Relaxed surfaces of ZrHf2O6 (P42/mnm)

Miller indices refer to the conventional cell with roughly a = 4.8 Å, c = 9.7 Å. A slab's termination, or an adsorbate's site, needn't be the most stable one. Unless it was free, the lattice is the bulk crystal's, which may come from another functional.

A (110) slab with F added as an adsorbate (1 F, 12 Hf, 36 O and 6 Zr atoms, net moment 1 μB), relaxed in r2SCAN with the first 36 atoms held:
55
Lattice="6.856 0 0 0 9.6983 0 0 0 24.5332" pbc="T T F"
O 0 0 6.307
O 0 3.226 6.293
O 0 6.473 6.293
Hf 0 1.616 7.438
O 2.156 1.631 7.447
O 4.7 1.631 7.447
Zr 0 4.849 7.41
Hf 0 8.082 7.438
O 2.156 8.068 7.447
O 4.7 8.068 7.447
O 2.169 4.849 7.454
O 4.687 4.849 7.454
Zr 3.428 0 7.688
Hf 3.428 3.236 7.712
Hf 3.428 6.463 7.712
O 0 0 8.949
O 0 3.209 8.956
O 0 6.49 8.956
O 3.428 0 9.676
O 3.428 3.217 9.674
O 3.428 6.481 9.674
Zr 0 0 11.017
O 1.385 1.631 11.017
Hf 3.428 1.611 11.017
O 5.471 1.631 11.017
Hf 0 3.231 11.017
O 1.375 4.849 11.017
Zr 3.428 4.849 11.017
O 5.481 4.849 11.017
Hf 0 6.467 11.017
O 1.385 8.068 11.017
Hf 3.428 8.087 11.017
O 5.471 8.068 11.017
O 3.428 0 12.357
O 3.428 3.217 12.359
O 3.428 6.481 12.359
O 0.003 0.001 13.143
O 6.854 3.26 13.086
O 6.854 6.441 13.086
Hf 3.428 3.228 14.317
Hf 3.428 6.472 14.317
O 2.12 1.686 14.503
O 4.733 1.68 14.506
Hf 6.853 1.742 14.487
O 2.12 8.014 14.504
O 4.733 8.019 14.506
Hf 6.853 7.96 14.485
Zr 3.423 0.001 14.593
O 2.151 4.85 14.587
O 4.705 4.85 14.583
Zr 0 4.851 14.686
O 0.007 0.002 15.601
O 6.853 3.21 15.769
O 6.853 6.492 15.768
F 3.427 0.005 16.507

A (110) slab with F added as an adsorbate (1 F, 12 Hf, 36 O and 6 Zr atoms, net moment 1 μB), relaxed in r2SCAN with the first 36 atoms held:
55
Lattice="6.856 0 0 0 9.6983 0 0 0 24.5332" pbc="T T F"
O 0 0 6.307
O 0 3.226 6.293
O 0 6.473 6.293
Hf 0 1.616 7.438
O 2.156 1.631 7.447
O 4.7 1.631 7.447
Zr 0 4.849 7.41
Hf 0 8.082 7.438
O 2.156 8.068 7.447
O 4.7 8.068 7.447
O 2.169 4.849 7.454
O 4.687 4.849 7.454
Zr 3.428 0 7.688
Hf 3.428 3.236 7.712
Hf 3.428 6.463 7.712
O 0 0 8.949
O 0 3.209 8.956
O 0 6.49 8.956
O 3.428 0 9.676
O 3.428 3.217 9.674
O 3.428 6.481 9.674
Zr 0 0 11.017
O 1.385 1.631 11.017
Hf 3.428 1.611 11.017
O 5.471 1.631 11.017
Hf 0 3.231 11.017
O 1.375 4.849 11.017
Zr 3.428 4.849 11.017
O 5.481 4.849 11.017
Hf 0 6.467 11.017
O 1.385 8.068 11.017
Hf 3.428 8.087 11.017
O 5.471 8.068 11.017
O 3.428 0 12.357
O 3.428 3.217 12.359
O 3.428 6.481 12.359
O 6.854 0.022 13.137
O 0.003 3.209 13.088
O 0.003 6.456 13.083
Hf 3.43 3.244 14.314
Zr 3.433 9.68 14.338
Hf 0.004 1.733 14.518
O 2.137 4.799 14.507
O 4.726 4.798 14.506
Hf 0.005 7.971 14.473
O 2.123 8.112 14.484
O 4.74 8.11 14.481
O 2.139 1.631 14.577
O 4.723 1.633 14.576
Hf 3.431 6.454 14.573
Zr 0.004 4.85 14.664
O 0.002 9.691 15.64
O 0.004 6.493 15.739
O 0.005 3.216 15.773
F 3.435 6.487 16.481

A (110) slab (12 Hf, 36 O and 6 Zr atoms), relaxed in HSE06+D4 with the first 36 atoms held:
54
Lattice="6.856 0 0 0 9.6983 0 0 0 24.5332" pbc="T T F"
O 0 0 6.307
O 0 3.226 6.293
O 0 6.473 6.293
Hf 0 1.616 7.438
O 2.156 1.631 7.447
O 4.7 1.631 7.447
Zr 0 4.849 7.41
Hf 0 8.082 7.438
O 2.156 8.068 7.447
O 4.7 8.068 7.447
O 2.169 4.849 7.454
O 4.687 4.849 7.454
Zr 3.428 0 7.688
Hf 3.428 3.236 7.712
Hf 3.428 6.463 7.712
O 0 0 8.949
O 0 3.209 8.956
O 0 6.49 8.956
O 3.428 0 9.676
O 3.428 3.217 9.674
O 3.428 6.481 9.674
Zr 0 0 11.017
O 1.385 1.631 11.017
Hf 3.428 1.611 11.017
O 5.471 1.631 11.017
Hf 0 3.231 11.017
O 1.375 4.849 11.017
Zr 3.428 4.849 11.017
O 5.481 4.849 11.017
Hf 0 6.467 11.017
O 1.385 8.068 11.017
Hf 3.428 8.087 11.017
O 5.471 8.068 11.017
O 3.428 0 12.357
O 3.428 3.217 12.359
O 3.428 6.481 12.359
O 0 0 13.066
O 0 3.214 13.071
O 0 6.484 13.071
Zr 3.428 0 14.329
Hf 3.428 3.234 14.316
Hf 3.428 6.464 14.316
Hf 0 1.617 14.571
O 2.16 1.623 14.565
O 4.696 1.623 14.565
Zr 0 4.849 14.598
O 2.169 4.849 14.56
O 4.687 4.849 14.56
Hf 0 8.081 14.571
O 2.16 8.075 14.565
O 4.696 8.075 14.565
O 0 0 15.697
O 0 3.231 15.707
O 0 6.467 15.707

A (110) slab with F added as an adsorbate (1 F, 12 Hf, 36 O and 6 Zr atoms, net moment 1 μB), relaxed in HSE06+D4 with the first 36 atoms held:
55
Lattice="6.856 0 0 0 9.6983 0 0 0 24.5332" pbc="T T F"
O 0 0 6.307
O 0 3.226 6.293
O 0 6.473 6.293
Hf 0 1.616 7.438
O 2.156 1.631 7.447
O 4.7 1.631 7.447
Zr 0 4.849 7.41
Hf 0 8.082 7.438
O 2.156 8.068 7.447
O 4.7 8.068 7.447
O 2.169 4.849 7.454
O 4.687 4.849 7.454
Zr 3.428 0 7.688
Hf 3.428 3.236 7.712
Hf 3.428 6.463 7.712
O 0 0 8.949
O 0 3.209 8.956
O 0 6.49 8.956
O 3.428 0 9.676
O 3.428 3.217 9.674
O 3.428 6.481 9.674
Zr 0 0 11.017
O 1.385 1.631 11.017
Hf 3.428 1.611 11.017
O 5.471 1.631 11.017
Hf 0 3.231 11.017
O 1.375 4.849 11.017
Zr 3.428 4.849 11.017
O 5.481 4.849 11.017
Hf 0 6.467 11.017
O 1.385 8.068 11.017
Hf 3.428 8.087 11.017
O 5.471 8.068 11.017
O 3.428 0 12.357
O 3.428 3.217 12.359
O 3.428 6.481 12.359
O 0.001 -0.001 13.141
O 0.002 3.27 13.081
O 0.002 6.428 13.081
Hf 3.427 3.226 14.313
Hf 3.427 6.472 14.313
Hf 0 1.75 14.448
Hf 0 7.947 14.449
O 2.124 1.675 14.483
O 4.733 1.676 14.479
O 2.124 8.022 14.483
O 4.733 8.022 14.48
Zr 3.429 -0.001 14.561
O 2.151 4.849 14.569
O 4.704 4.849 14.569
Zr 0 4.849 14.668
O 6.854 -0.001 15.59
O 6.854 3.211 15.736
O 6.854 6.486 15.737
F 3.432 0 16.472
